Relaxed structures from a DFT study of the (-311) twin boundary in monoclinic HfO2

They can include metastable forms and reference structures, such as a clean host or a free molecule. Learned potentials proposed many of the starting structures, and made any amorphous part.

One form of the boundary (80 Hf and 160 O atoms), relaxed in r2SCAN:
240
Lattice="7.4085 0 0 3.343 11.6681 0 -3.3873 -0.4905 31.8604" pbc="T T T"
O 3.524 6.544 0.063
Hf 7.746 8.793 0.145
O 4.239 10.646 0.199
Hf 4.347 8.517 0.288
O 4.714 4.021 0.463
O 8.032 10.963 0.633
O 9.695 9.032 0.984
O 2.245 4.298 1.126
Hf 5.98 11.478 1.34
O 6.088 9.343 1.423
O 3.449 1.782 1.537
Hf 9.989 11.189 1.479
O 7.128 3.224 1.636
Hf 3.955 5.455 1.715
Hf 7.957 5.186 1.845
O 7.85 7.307 1.799
O 0.937 0.704 2.035
O 4.261 7.617 2.241
O 5.904 5.697 2.565
O 5.873 0.962 2.723
O 2.295 6.006 2.977
Hf 2.219 8.152 2.991
Hf 6.217 7.838 3.101
O 3.047 10.112 3.148
Hf 7.577 2.128 3.275
O 6.706 11.542 3.276
O 4.069 3.971 3.401
Hf 4.164 1.828 3.452
O 7.906 8.996 3.675
O 7.848 4.296 3.837
O 2.118 2.371 4.138
O 5.463 9.282 4.324
Hf 5.78 4.776 4.514
O 5.9 2.632 4.602
Hf 2.402 4.572 4.642
O 6.634 6.72 4.803
O 0.324 0.653 4.884
O 2.932 8.216 4.886
Hf 7.151 10.425 4.944
Hf 3.793 10.137 5.094
O 4.098 5.733 5.201
O 4.062 1.004 5.49
O 9.118 10.668 5.679
O 1.711 6.067 5.844
Hf 1.919 1.467 6.065
Hf 6.087 1.091 6.171
O 5.523 11.008 6.182
O 2.665 3.461 6.355
O 6.132 4.817 6.506
Hf 3.433 7.034 6.612
O 7.278 8.934 6.581
Hf 7.391 6.685 6.716
O 0.155 2.476 6.771
O 3.884 9.091 6.972
O 3.236 11.525 7.349
Hf 9.179 9.862 7.684
O 5.697 7.287 7.762
O 1.685 7.777 7.941
Hf 5.78 9.569 7.885
O 7.515 11.001 8.038
Hf 6.253 3.691 8.148
O 7.946 5.125 8.108
O 2.199 1.582 8.165
O 5.665 1.57 8.225
O 3.228 5.682 8.162
Hf 2.125 3.833 8.293
O 4.116 3.274 8.932
Hf 0.301 0.725 9.166
Hf 3.872 1.028 9.276
O 0.334 2.895 9.414
O 2.494 10.484 9.44
O 3.988 8.082 9.465
O 6.626 8.927 9.617
O 5.276 11.167 9.579
Hf 2.381 6.802 9.724
O 5.879 4.948 9.779
Hf 5.639 7.059 9.883
O 2.135 4.663 10.291
O 7.804 6.574 10.546
O 7.721 11.348 10.753
Hf 4.139 4.066 10.905
O 3.232 2.08 11.002
Hf 0.166 4.406 11.038
O -0.377 0.684 11.113
O 4.034 6.179 11.055
Hf 6.07 10.109 11.255
O 2.162 8.267 11.381
Hf 2.052 10.4 11.407
O 5.845 3.188 11.575
O 5.817 7.989 11.828
O 4.121 9.902 12.084
O 0.869 2.966 12.309
Hf 7.866 7.438 12.499
O 7.744 9.58 12.534
Hf 3.853 7.715 12.625
O 7.03 5.468 12.687
Hf 6.568 1.782 12.838
O 3.42 3.985 12.821
O 2.615 -0.088 12.897
Hf 2.563 2.048 12.957
O 2.156 6.53 13.202
O 2.185 11.306 13.347
O 4.597 1.53 13.683
O 4.617 6.296 13.898
O 0.799 1.223 14.126
Hf 4.231 10.766 14.075
Hf 7.634 11.042 14.199
O 3.401 8.81 14.278
O 7.142 7.37 14.418
O 6.422 3.253 14.512
Hf 2.922 5.111 14.459
Hf 6.313 5.403 14.604
O 5.93 9.897 14.796
O 2.628 2.939 14.964
O 0.965 4.878 15.288
O 8.399 9.624 15.46
Hf 4.681 2.431 15.654
O 4.579 4.565 15.74
Hf 0.678 2.707 15.787
O 3.859 0.465 15.866
O 3.506 10.712 15.994
O 2.786 6.612 16.12
Hf 6.687 8.47 16.074
Hf 2.683 8.747 16.206
O -1.034 1.554 16.4
O 6.4 6.3 16.573
O 4.736 8.239 16.897
O 1.434 1.28 17.064
Hf 1.051 5.775 17.256
O 0.942 7.925 17.348
O 0.223 3.808 17.443
Hf 4.442 6.067 17.401
O 3.963 2.367 17.583
Hf -0.27 0.136 17.662
O 6.565 9.955 17.734
Hf 3.133 0.411 17.786
O 2.747 4.882 17.962
O 2.767 9.647 18.177
O 5.179 -0.128 18.513
O 5.208 4.648 18.658
Hf 4.801 9.129 18.904
O 3.944 7.193 19.04
Hf 0.796 9.396 19.022
O 4.749 11.265 18.963
Hf 3.512 3.463 19.235
O 0.334 5.709 19.173
O -0.38 1.597 19.327
Hf -0.501 3.74 19.361
O 6.495 8.212 19.552
O 3.243 1.276 19.777
O 1.548 3.189 20.032
O 1.52 7.989 20.285
Hf 5.312 0.778 20.454
O 5.203 2.911 20.479
Hf 1.294 1.069 20.606
O 7.742 10.494 20.747
O 3.33 4.999 20.806
Hf 7.199 6.771 20.823
O 4.132 9.098 20.858
Hf 3.225 7.111 20.956
O -0.357 -0.17 21.107
O -0.44 4.603 21.315
O 5.23 6.515 21.57
Hf 1.725 4.119 21.978
Hf 4.983 4.375 22.137
O 1.486 6.23 22.082
O 0.738 2.251 22.243
O 2.089 0.01 22.281
O 4.87 0.694 22.42
O 3.376 3.095 22.396
O 7.03 8.282 22.446
Hf 3.492 10.149 22.584
Hf 7.063 10.453 22.694
O 3.248 7.903 22.928
Hf 5.24 7.345 23.568
O 1.7 9.607 23.636
O 4.136 5.495 23.698
Hf 1.111 7.486 23.712
O 5.165 9.595 23.695
O -0.151 0.177 23.823
O -0.581 6.052 23.753
O 5.679 3.401 23.92
Hf 1.584 1.609 23.976
O 1.668 3.89 24.098
Hf -1.814 1.316 24.177
O 4.128 -0.347 24.511
O 3.481 2.086 24.889
Hf -0.027 4.493 25.144
O 7.209 8.702 25.09
Hf 3.931 4.143 25.248
O 0.087 2.244 25.279
O 1.233 6.361 25.354
O 4.699 7.716 25.505
O 1.841 0.17 25.678
Hf 1.277 10.086 25.69
Hf 5.445 9.711 25.796
O 5.654 5.111 26.016
O -1.753 0.51 26.181
O 3.302 10.173 26.371
O 3.266 5.445 26.659
Hf 3.571 1.041 26.767
Hf 0.213 0.752 26.916
O 4.433 2.961 26.974
O 7.041 10.524 26.976
O 0.73 4.458 27.057
Hf 4.962 6.605 27.219
Hf 1.584 6.401 27.346
O 1.464 8.545 27.259
O 1.901 1.895 27.537
O 5.246 8.807 27.722
O -0.484 6.881 28.024
O -0.542 2.182 28.185
Hf 3.2 9.35 28.408
O 3.295 7.206 28.459
O 0.658 -0.365 28.584
Hf -0.213 9.049 28.585
O 4.317 1.065 28.713
Hf 1.147 3.339 28.759
Hf 5.146 3.026 28.869
O 5.07 5.171 28.884
O 1.492 10.215 29.137
O 1.46 5.481 29.295
O 3.103 3.561 29.62
O 6.427 10.473 29.825
Hf -0.593 5.992 30.015
O -0.486 3.87 30.061
Hf 3.409 5.722 30.146
O 0.236 7.953 30.225
O 3.915 9.396 30.323
Hf -2.625 -0.011 30.382
O 1.276 1.834 30.437
Hf 1.384 -0.3 30.52
O 5.12 6.88 30.734
O -2.331 2.145 30.876
O -0.667 0.214 31.228
O 2.65 7.156 31.397
Hf 3.017 2.66 31.572
O 3.126 0.531 31.661
Hf -0.382 2.385 31.715
O 3.84 4.633 31.798

One form of the boundary (76 Hf and 152 O atoms), relaxed in r2SCAN:
228
Lattice="7.4085 0 0 3.343 11.6681 0 0.3986 2.8511 30.2626" pbc="T T T"
O 6.208 4.871 0.172
O 6.174 0.132 0.338
Hf 2.496 7.309 0.535
O 2.595 5.182 0.616
Hf 6.499 7.029 0.666
O 3.313 9.283 0.749
Hf 0.47 1.303 0.911
O 6.984 10.728 0.852
O 4.368 3.145 0.999
Hf 4.478 1.027 1.06
O 8.207 8.207 1.236
O 8.181 3.457 1.426
O 2.42 1.536 1.763
O 5.732 8.465 1.924
O 6.222 1.845 2.179
Hf 6.141 3.993 2.184
Hf 2.729 3.677 2.292
O 6.968 5.949 2.341
O 3.223 7.378 2.478
Hf 7.44 9.624 2.484
O 3.931 11.476 2.601
Hf 4.027 9.329 2.664
O 4.419 4.833 2.871
O 7.709 11.8 3.043
O 9.388 9.873 3.343
O 1.977 5.117 3.52
Hf 2.296 0.613 3.714
Hf 6.33 0.407 3.844
O 5.759 10.134 3.808
O 3.149 2.557 3.999
O 6.854 4.052 4.081
Hf 3.666 6.259 4.143
O 7.591 8.155 4.088
Hf 7.716 5.97 4.288
O 0.615 1.569 4.402
O 3.921 8.507 4.695
O 5.634 6.503 4.88
O 5.635 1.903 5.044
Hf 9.187 8.968 5.269
O 2.038 6.841 5.381
Hf 5.946 8.594 5.376
O 9.935 10.965 5.557
O 2.648 0.653 5.706
Hf 7.355 2.871 5.811
O 3.793 4.769 5.78
Hf 3.905 2.521 5.913
O 7.424 9.979 5.973
O 7.806 4.927 6.169
O 7.161 7.361 6.553
Hf 5.695 5.698 6.885
O 2.213 3.124 6.962
O 5.609 3.614 7.141
Hf 2.295 5.404 7.084
O 4.031 6.836 7.238
O 4.461 0.961 7.307
Hf 6.113 11.197 7.349
O 7.153 1.519 7.362
O 5.525 9.075 7.429
O 9.467 9.086 7.368
Hf 9.392 11.338 7.494
O 3.975 10.779 8.133
Hf 7.569 8.23 8.369
Hf 3.732 8.533 8.478
O 6.419 6.319 8.642
O 7.602 10.4 8.615
O 7.913 3.92 8.664
O 3.142 4.764 8.817
O 9.2 7.004 8.781
Hf 6.306 2.639 8.924
O 5.738 12.453 8.98
Hf 2.156 2.895 9.083
O 9.402 12.168 9.491
O 4.32 2.411 9.746
O 4.237 7.184 9.955
Hf 3.998 11.571 10.105
O 3.092 9.584 10.203
Hf 7.433 11.911 10.239
O 0.55 2.016 10.255
O 6.889 8.189 10.315
Hf 2.586 5.945 10.455
O 6.087 4.103 10.582
Hf 5.977 6.236 10.608
O 5.704 10.694 10.777
O 2.333 3.826 11.028
O 8.046 5.738 11.285
O 8.137 10.47 11.509
Hf 4.382 3.274 11.7
O 4.26 5.416 11.735
Hf 7.778 3.551 11.826
O 3.547 1.305 11.888
Hf 6.427 9.287 12.04
O 3.279 11.49 12.021
O 2.475 7.417 12.098
Hf 9.831 9.553 12.158
O 6.082 2.367 12.404
O 6.111 7.142 12.549
O 4.457 9.035 12.884
O 1.134 2.131 13.098
Hf 8.156 6.603 13.276
O 8.068 8.728 13.327
Hf 4.151 6.879 13.4
O 7.328 4.646 13.479
O 3.657 3.207 13.618
O 6.282 10.758 13.713
Hf 10.19 12.616 13.66
Hf 6.173 12.908 13.805
O 2.447 5.735 13.998
O 9.896 10.444 14.165
O 8.233 12.383 14.489
O 4.916 5.46 14.661
Hf 4.541 9.936 14.856
O 4.438 12.07 14.941
Hf 7.946 10.212 14.988
O 3.719 7.97 15.068
O 7.431 6.549 15.195
O 6.712 2.449 15.322
Hf 3.204 4.307 15.275
Hf 6.609 4.584 15.407
O 6.234 9.06 15.602
O 2.917 2.136 15.774
O 1.254 4.076 16.098
O 8.703 8.784 16.265
Hf 4.977 1.612 16.458
O 4.869 3.761 16.549
Hf 0.96 1.903 16.603
O 7.493 11.312 16.645
O 3.822 9.873 16.783
O 3.083 5.791 16.935
Hf 6.999 7.641 16.863
Hf 2.994 7.916 16.987
O 10.016 12.388 17.165
O 6.693 5.484 17.378
O 5.04 7.377 17.714
O 5.069 12.152 17.859
Hf 1.319 4.966 18.105
O 7.871 3.03 18.241
Hf 4.723 5.233 18.223
O 8.676 7.102 18.164
Hf 3.372 10.968 18.437
O 7.603 13.214 18.374
O 6.89 9.103 18.528
Hf 6.768 11.245 18.562
O 3.013 4.049 18.754
O 3.104 8.781 18.978
O 8.817 10.694 19.234
O 5.446 3.825 19.486
Hf 5.173 8.283 19.655
O 5.063 10.416 19.681
Hf 8.564 8.574 19.808
O 4.261 6.331 19.948
Hf 3.717 2.608 20.024
O 10.6 12.503 20.008
O 8.058 4.935 20.059
Hf 7.152 2.948 20.157
O 6.913 7.335 20.308
O 6.83 12.108 20.517
O 1.748 2.351 20.772
Hf 8.994 11.624 21.18
O 5.412 2.067 21.283
Hf 4.844 11.88 21.339
O 8.009 9.756 21.445
O 1.95 7.515 21.481
O 3.548 4.119 21.647
O 4.732 8.2 21.621
O 3.237 10.6 21.598
Hf 7.419 5.987 21.785
Hf 3.582 6.289 21.893
O 7.175 3.74 22.129
Hf 1.758 3.181 22.769
O 5.626 5.444 22.834
Hf 5.037 3.322 22.914
O 1.683 5.433 22.895
O 3.998 13 22.901
O 7.119 7.683 23.024
O 6.689 13.558 22.956
O 5.541 10.906 23.122
Hf 8.855 9.116 23.179
O 8.937 11.395 23.3
Hf 5.455 8.822 23.378
O 3.989 7.158 23.709
O 3.344 9.593 24.094
O 3.726 4.54 24.29
Hf 7.245 11.998 24.35
O 7.358 9.751 24.483
Hf 3.795 11.648 24.452
O 8.502 13.866 24.557
O 1.215 3.555 24.705
Hf 5.204 5.926 24.886
O 9.112 7.678 24.881
Hf 1.963 5.551 24.993
O 5.515 12.617 25.218
O 5.517 8.016 25.382
O 7.229 6.012 25.567
O 10.535 12.951 25.861
Hf 3.434 8.55 25.975
Hf 7.484 8.26 26.12
O 3.559 6.364 26.174
O 4.296 10.468 26.182
O 8.001 11.963 26.263
Hf 4.82 14.112 26.418
O 5.391 4.385 26.455
Hf 8.854 13.907 26.549
O 9.173 9.402 26.743
O 1.762 4.646 26.92
O 3.441 2.719 27.22
O 6.731 9.686 27.392
Hf 7.123 5.19 27.599
O 7.219 3.043 27.662
Hf 3.71 4.896 27.779
O 7.927 7.142 27.785
O 4.182 8.57 27.921
Hf 8.421 10.842 27.971
Hf 5.01 10.526 28.079
O 4.928 12.674 28.083
O 5.418 6.054 28.338
O 8.73 12.983 28.5
O 2.969 11.062 28.837
O 2.944 6.312 29.026
Hf 6.672 13.492 29.203
O 6.782 11.375 29.264
O 4.166 3.791 29.41
Hf 10.68 13.216 29.351
O 7.837 5.236 29.513
Hf 4.651 7.49 29.596
O 8.555 9.338 29.646
Hf 8.654 7.211 29.727
O 4.977 14.388 29.924
O 4.942 9.648 30.091

One form of the boundary (76 Hf and 152 O atoms), relaxed in r2SCAN:
228
Lattice="7.4085 0 0 3.343 11.6681 0 -2.467 -2.0615 30.3171" pbc="T T T"
O 3.492 6.556 0.044
Hf 7.732 8.817 0.104
Hf 4.32 8.527 0.222
O 4.215 10.655 0.191
O 4.727 4.049 0.464
O 8.037 10.962 0.634
O 9.689 9.04 0.942
O 2.256 4.301 1.144
Hf 5.971 11.493 1.348
O 6.069 9.344 1.351
O 3.475 1.785 1.541
Hf 9.993 11.191 1.489
O 7.141 3.226 1.706
Hf 3.945 5.458 1.704
O 7.872 7.29 1.781
Hf 7.973 5.162 1.88
O 0.924 0.68 2.093
O 4.221 7.625 2.216
O 5.904 5.707 2.562
O 5.893 0.984 2.71
Hf 2.167 8.11 2.898
Hf 6.19 7.89 3.009
O 2.29 5.961 3.054
O 3.348 -0.109 3.231
O 2.983 10.077 3.187
Hf 7.556 2.1 3.387
O 4.1 3.991 3.374
Hf 4.217 1.794 3.485
O 7.885 9.051 3.564
O 7.852 4.354 3.916
O 2.155 2.355 4.069
O 5.479 9.382 4.17
Hf 5.763 4.854 4.494
O 5.9 2.713 4.65
Hf 2.454 4.39 4.658
O 6.459 6.859 4.769
O 2.542 8.139 4.875
Hf 7.157 10.371 4.907
O 0.228 0.684 5.017
Hf 3.77 10.059 5.096
O 4.327 0.713 5.318
O 3.996 5.686 5.295
Hf 2.005 1.504 6.077
O 3.486 3.095 6.064
O 9.586 10.591 6.242
O 5.444 11.085 6.152
Hf 6.056 1.276 6.401
O 0.574 2.851 6.419
O 4.351 8.517 6.464
O 6.105 5.032 6.619
Hf 2.683 7.136 6.582
O 7.041 9.237 6.635
O 2.102 5.053 6.68
Hf 6.02 7.39 6.744
O 8.013 6.798 7.343
Hf 4.24 4.316 7.49
Hf 7.786 4.494 7.707
O 4.211 6.376 7.823
O 4.758 0.065 7.854
O -0.186 0.697 7.986
O 2.553 1.234 7.951
O 5.69 2.85 7.963
Hf 6.336 10.709 8.087
O 2.404 8.376 8.253
Hf 9.658 10.469 8.322
O 6.029 7.996 8.753
O 4.363 10.067 8.954
O 0.865 3.083 9.122
O 3.438 3.996 9.328
Hf 8.019 7.554 9.321
O 7.166 5.502 9.423
O 7.919 9.707 9.37
Hf 4.109 7.812 9.462
Hf 6.623 1.836 9.63
Hf 2.587 2.077 9.793
O 2.82 -0.035 10.014
O 2.323 6.586 9.991
O 6.425 -0.27 10.267
O 4.701 1.65 10.502
O 4.768 6.285 10.665
O 0.917 1.314 10.918
Hf 4.422 10.818 10.956
Hf 4.493 -0.587 11.105
O 3.594 8.857 11.119
Hf 3.06 5.168 11.211
O 7.317 7.392 11.238
O 6.551 3.312 11.301
Hf 6.492 5.442 11.365
O 2.768 3.042 11.729
O 6.101 9.903 11.717
O 1.111 4.923 12.104
O 8.576 9.619 12.318
Hf 4.819 2.499 12.483
O 4.718 4.613 12.528
Hf 0.812 2.77 12.607
O 4.044 0.525 12.728
O 3.643 10.746 12.843
O 2.952 6.618 12.908
Hf 6.864 8.473 12.913
Hf 2.859 8.76 13.042
O 6.527 1.633 13.211
O 6.56 6.313 13.383
O 4.9 8.242 13.74
O 1.593 1.323 13.839
Hf 1.21 5.797 14.087
Hf 4.612 6.075 14.215
O 8.531 7.921 14.187
O 0.408 3.842 14.3
O 4.075 2.444 14.408
Hf -0.121 0.191 14.479
Hf 3.284 0.464 14.62
O 6.748 9.97 14.578
O 2.906 4.961 14.845
O 2.94 9.661 15.003
O 5.344 -0.055 15.314
O 5.378 4.646 15.472
O 1.537 -0.363 15.739
Hf 5.001 9.143 15.697
Hf 8.406 9.415 15.838
O 4.21 7.162 15.909
O 7.876 5.764 16.017
O -0.247 1.685 16.13
Hf 3.672 3.531 16.102
Hf 7.075 3.81 16.23
O 6.692 8.284 16.478
O 3.384 1.364 16.577
O 1.724 3.294 16.934
O 1.757 7.973 17.106
Hf 5.426 0.847 17.275
Hf 1.421 1.133 17.404
O 5.332 2.989 17.409
O 4.641 -1.139 17.474
O 4.241 9.082 17.589
Hf 7.472 6.837 17.71
O 3.566 4.993 17.789
Hf 3.466 7.107 17.834
O -0.292 -0.012 17.999
O 7.173 4.684 18.213
O 2.184 -0.297 18.601
O 5.517 6.564 18.588
Hf 1.793 4.165 18.952
O 1.734 6.295 19.016
O 0.967 2.214 19.079
Hf 5.225 4.439 19.106
O 4.691 0.749 19.198
Hf 3.791 10.194 19.212
Hf 3.862 -1.211 19.361
O 7.367 8.293 19.399
O 3.517 3.322 19.652
O 3.584 7.957 19.815
O 1.86 9.876 20.05
O 5.961 3.02 20.327
O 5.465 9.642 20.303
Hf 5.698 7.53 20.524
Hf 1.661 7.77 20.687
O 0.366 -0.1 20.947
Hf 4.176 1.795 20.855
O 1.119 4.105 20.894
Hf 0.265 2.053 20.997
O 4.847 5.611 20.989
O 7.42 6.524 21.195
O 3.922 -0.46 21.363
O 2.256 1.61 21.564
Hf -1.374 -0.863 21.995
O 5.88 1.23 22.064
Hf 1.949 -1.103 22.23
O 8.471 8.909 22.331
O 2.595 6.757 22.355
O 5.732 8.373 22.366
O 4.073 3.23 22.494
O 3.527 9.542 22.463
Hf 0.499 5.113 22.61
Hf 4.045 5.291 22.827
O 0.271 2.809 22.974
Hf 2.264 2.216 23.573
O 6.182 4.554 23.637
O 1.243 0.37 23.682
Hf 5.601 2.471 23.735
O 2.18 4.574 23.698
O 3.934 1.09 23.853
O 7.71 6.755 23.898
Hf 2.229 8.33 23.916
O -1.302 -0.984 24.075
O 2.84 -1.479 24.165
Hf 6.279 8.103 24.24
O 4.798 6.511 24.253
O 4.288 3.921 25.022
O 3.957 8.893 24.999
Hf 4.515 -0.452 25.221
O 8.056 8.923 25.3
Hf 1.127 -0.764 25.41
O 5.742 1.468 25.442
O 1.825 2.748 25.548
Hf 5.831 5.217 25.659
O 2.384 6.893 25.667
Hf 2.522 4.753 25.823
O 2.806 0.225 26.147
O 6.129 7.252 26.248
O 0.432 5.252 26.401
O 0.399 0.555 26.753
Hf 4.067 7.812 26.832
O 4.185 5.615 26.943
Hf 0.728 7.507 26.93
O 5.302 -0.471 27.13
O 4.937 9.716 27.086
Hf 2.094 1.717 27.308
O 5.994 3.646 27.263
Hf 6.118 1.497 27.419
O 2.392 8.622 27.607
O 2.381 3.899 27.755
O 4.064 1.981 28.101
O 7.361 8.927 28.224
Hf 0.312 4.445 28.437
O 0.413 2.317 28.536
Hf 4.34 4.149 28.613
O 1.144 6.38 28.611
Hf -1.708 -1.584 28.828
O 4.81 7.822 28.776
Hf 2.313 -1.887 28.969
O 2.215 0.263 28.966
O 6.029 5.306 29.173
O -1.405 0.567 29.375
O 0.247 -1.355 29.683
O 3.558 5.558 29.853
O 4.07 -1.048 30.127
Hf 3.965 1.08 30.095
Hf 0.553 0.79 30.213
O 4.792 3.051 30.273

One form of the boundary (76 Hf and 152 O atoms), relaxed in r2SCAN:
228
Lattice="7.4085 0 0 3.343 11.6681 0 -3.2345 -3.2027 30.8541" pbc="T T T"
O 7.278 6.512 0.011
Hf 4.045 8.791 0.126
O 7.932 10.635 0.214
Hf 8.031 8.514 0.251
O 8.421 3.973 0.498
O 4.332 10.969 0.602
O 5.967 9.002 0.988
O 5.936 4.336 1.093
O 9.813 9.349 1.444
Hf 9.697 11.468 1.367
Hf 6.274 11.202 1.466
O 7.102 1.79 1.561
O 3.518 3.218 1.649
Hf 7.651 5.458 1.7
Hf 4.215 5.201 1.888
O 4.088 7.379 1.896
O 4.668 0.635 2.111
O 7.95 7.623 2.18
O 2.189 1.024 2.62
O 2.161 5.66 2.553
O 5.984 6.017 2.95
Hf 5.895 8.167 3.008
Hf 2.428 7.864 3.105
O 6.614 10.125 3.139
O -0.215 -0.142 3.29
Hf 3.922 2.116 3.308
Hf 0.479 1.822 3.439
O 7.744 3.98 3.436
O 4.101 4.328 3.9
O 5.842 2.414 4.193
O 4.222 8.702 4.199
O 9.227 9.446 4.25
O 2.23 2.581 4.502
Hf 1.971 4.688 4.594
Hf 6.06 4.653 4.66
O 2.754 6.606 4.747
O 6.986 8.158 4.673
O 4.096 0.666 4.989
Hf 7.459 10.172 5.07
Hf 3.439 10.527 5.078
O 7.767 5.702 5.251
O 5.426 10.969 5.389
O 0.338 1.117 5.525
O 5.378 6.327 5.741
Hf 2.366 1.138 6.142
Hf 5.734 1.523 6.185
Hf 3.717 7.371 6.26
O 5.848 -0.653 6.362
O 6.266 3.643 6.416
Hf 7.157 7.221 6.518
O 1.872 4.056 6.641
O 3.95 2.355 6.793
O 9.115 7.964 6.828
O 6.859 9.352 6.813
O 3.89 9.36 6.974
O 3.678 5.96 7.704
O 2.399 0.222 8.018
O 6.607 1.697 8.043
Hf 7.54 3.777 7.971
Hf 3.35 3.873 8.089
O 7.496 5.791 8.084
Hf 2.103 9.357 8.336
O 5.724 7.677 8.368
Hf 5.633 9.789 8.393
O 1.758 2.796 8.775
O 7.572 9.397 9.204
O 4.22 2.375 9.335
O 1.952 7.607 9.347
O 3.886 9.16 9.504
Hf 3.939 6.83 9.615
O 6.69 3.578 9.815
Hf 7.371 7.125 9.764
O 6.122 -0.611 9.856
Hf 2.564 1.247 9.926
O 3.195 4.893 9.879
Hf 5.979 1.56 9.983
O 2.355 -0.885 10.366
O 5.647 6.073 10.415
O 0.625 1.018 10.746
O 8.114 5.677 10.984
Hf 0.368 -1.144 11.232
O 4.264 0.692 11.181
Hf 7.724 10.24 11.16
O 6.934 8.285 11.396
O 2.473 2.702 11.612
Hf 6.384 4.579 11.589
O 3.249 6.808 11.563
Hf 2.399 4.85 11.748
O 2.032 9.411 11.874
O 6.098 2.414 12.001
O 4.445 4.327 12.433
O 4.483 9.095 12.501
Hf 0.734 1.887 12.753
O -0.055 -0.07 12.944
Hf 4.151 2.167 12.884
O 0.632 4.015 12.862
Hf 2.773 7.954 13.148
O 6.973 10.194 13.072
O 6.279 6.081 13.241
Hf 6.166 8.222 13.281
O 2.442 1.034 13.497
O 2.468 5.757 13.697
O 8.23 7.709 14.002
O 4.916 0.74 14.134
Hf 4.53 5.252 14.383
O 4.417 7.4 14.422
Hf 0.522 5.53 14.515
O 3.721 3.263 14.568
O 0.004 1.843 14.667
Hf 3.205 -0.399 14.75
O 2.657 9.42 14.829
Hf -0.796 -0.122 14.875
O 6.227 4.38 15.105
O 6.259 9.104 15.255
O 1.258 -0.639 15.599
O 1.29 4.085 15.749
O 4.86 -0.954 16.025
Hf 8.313 8.588 15.979
Hf 4.312 8.864 16.104
O 7.513 6.622 16.187
Hf 6.995 2.935 16.34
O 3.796 5.203 16.286
O 3.1 1.065 16.432
Hf 2.987 3.213 16.472
O 2.601 7.726 16.72
O -0.713 0.757 16.852
O 5.049 2.709 17.157
O 5.075 7.431 17.357
Hf 1.351 0.243 17.573
O 1.238 2.385 17.613
Hf 4.744 0.511 17.706
O 0.544 -1.729 17.782
O 7.572 8.535 17.91
O 6.885 4.45 17.992
Hf 3.366 6.299 17.97
Hf 6.783 6.579 18.101
O 3.034 -0.63 18.353
O 3.072 4.138 18.421
O 1.419 6.052 18.853
O 5.485 -0.946 18.98
Hf 5.118 3.615 19.106
O 5.045 5.763 19.243
O 4.268 1.657 19.291
Hf 1.133 3.886 19.265
O 0.583 0.181 19.458
Hf 7.149 9.609 19.622
Hf -0.207 -1.775 19.694
O 3.253 7.774 19.673
O -0.597 2.788 19.87
O 6.892 7.447 20.109
O 1.87 2.393 20.439
O 5.162 9.351 20.489
Hf 1.538 6.906 20.871
Hf 4.954 7.219 20.928
O 4.322 3.573 20.976
O 0.828 4.888 21.039
O 1.395 9.076 20.998
Hf 0.146 1.34 21.09
Hf 3.578 1.635 21.239
O 3.631 -0.695 21.35
O 5.566 0.858 21.507
O 3.297 6.091 21.519
O -0.055 -0.932 21.65
O 5.759 5.67 22.079
Hf 1.884 -1.324 22.461
Hf 5.414 -0.891 22.518
O 1.793 0.788 22.487
O 0.021 2.674 22.77
Hf 4.167 4.593 22.765
O 0.91 6.769 22.811
O 5.118 8.243 22.836
Hf -0.023 4.688 22.883
O 3.839 2.506 23.15
O 3.627 -0.895 23.88
O 0.658 -0.886 24.041
O -1.598 0.501 24.026
O 3.567 6.11 24.061
O 5.646 4.409 24.213
Hf 0.36 1.244 24.336
O 1.251 4.823 24.438
O 1.669 9.119 24.492
Hf 3.8 1.095 24.594
Hf 1.783 6.942 24.669
Hf 5.151 7.327 24.712
O 2.139 2.139 25.113
O 7.179 7.349 25.329
O 2.091 -2.504 25.465
O -0.25 2.763 25.603
Hf 4.079 -2.062 25.776
Hf 0.058 -1.707 25.784
O 3.421 7.799 25.865
O 4.763 1.86 26.107
O 0.531 0.307 26.181
Hf 1.457 3.812 26.194
Hf 5.546 3.777 26.26
O 5.287 5.884 26.352
O -1.71 -0.981 26.604
O 3.295 -0.237 26.655
O 1.675 6.052 26.661
O 3.416 4.138 26.954
O -0.227 4.485 27.418
Hf 7.038 6.643 27.416
Hf 3.595 6.35 27.546
O 7.732 8.608 27.564
O 0.903 -1.66 27.715
Hf 5.089 0.601 27.749
Hf 1.622 0.298 27.846
O 1.533 2.449 27.904
O 5.329 7.442 28.234
O 5.356 2.805 28.301
O -0.433 0.842 28.674
O 2.849 7.83 28.743
O 3.429 1.086 28.958
Hf 3.302 3.265 28.966
Hf -0.134 3.007 29.154
O 3.999 5.248 29.205
O 0.415 6.675 29.293
Hf 1.243 -2.737 29.388
O -2.296 -0.883 29.411
Hf -2.18 -3.002 29.487
O 1.581 4.13 29.761
O 1.55 -0.536 29.866
O 3.185 -2.503 30.252
O -0.904 4.492 30.356
O -0.415 -2.17 30.64
Hf -0.514 -0.048 30.604
Hf 3.472 -0.325 30.728
O 0.239 1.953 30.843
